Relaxed crystal structures

HfTaB2 (Pmmn), no spin, relaxed in r2SCAN:
{"group": "Pmmn", "origin": 2, "cell": {"a": 3.376, "b": 3.165, "c": 8.992}, "sites": [["Hf", "2a", 0.25, 0.25, 0.1095], ["Ta", "2b", 0.25, 0.75, 0.3976], ["B", "2a", 0.25, 0.25, 0.7956], ["B", "2b", 0.25, 0.75, 0.6836]]}

YHf2B6 (P6/mmm), relaxed in PBEsol:
{"group": "P6/mmm", "cell": {"a": 3.164, "c": 10.747}, "sites": [["Y", "1a", 0, 0, 0], ["Hf", "2e", 0, 0, 0.341], ["B", "4h", "1/3", "2/3", 0.1822], ["B", "2d", "1/3", "2/3", 0.5]]}

HfB (Cmcm), no spin, relaxed in r2SCAN:
{"group": "Cmcm", "cell": {"a": 3.506, "b": 9.136, "c": 3.223}, "sites": [["Hf", "4c", 0, 0.1424, 0.25], ["B", "4c", 0, 0.4438, 0.25]]}

HfNbB3 (Cmcm), relaxed in r2SCAN:
{"group": "Cmcm", "cell": {"a": 3.389, "b": 19.614, "c": 3.156}, "sites": [["Hf", "4c", 0, 0.0698, 0.25], ["Nb", "4c", 0, 0.796, 0.25], ["B", "4c", 0, 0.3838, 0.25], ["B", "4c", 0, 0.4767, 0.25], ["B", "4c", 0, 0.6654, 0.25]]}
